Relaxed crystal structures

Li4BeZnGe2 (R3m), relaxed in r2SCAN:
{"group": "R3m", "cell": {"a": 4.218, "c": 20.58}, "sites": [["Ge", "3a", 0, 0, 0], ["Be", "3a", 0, 0, 0.1195], ["Li", "3a", 0, 0, 0.2431], ["Li", "3a", 0, 0, 0.37], ["Ge", "3a", 0, 0, 0.4933], ["Zn", "3a", 0, 0, 0.622], ["Li", "3a", 0, 0, 0.7485], ["Li", "3a", 0, 0, 0.8723]]}
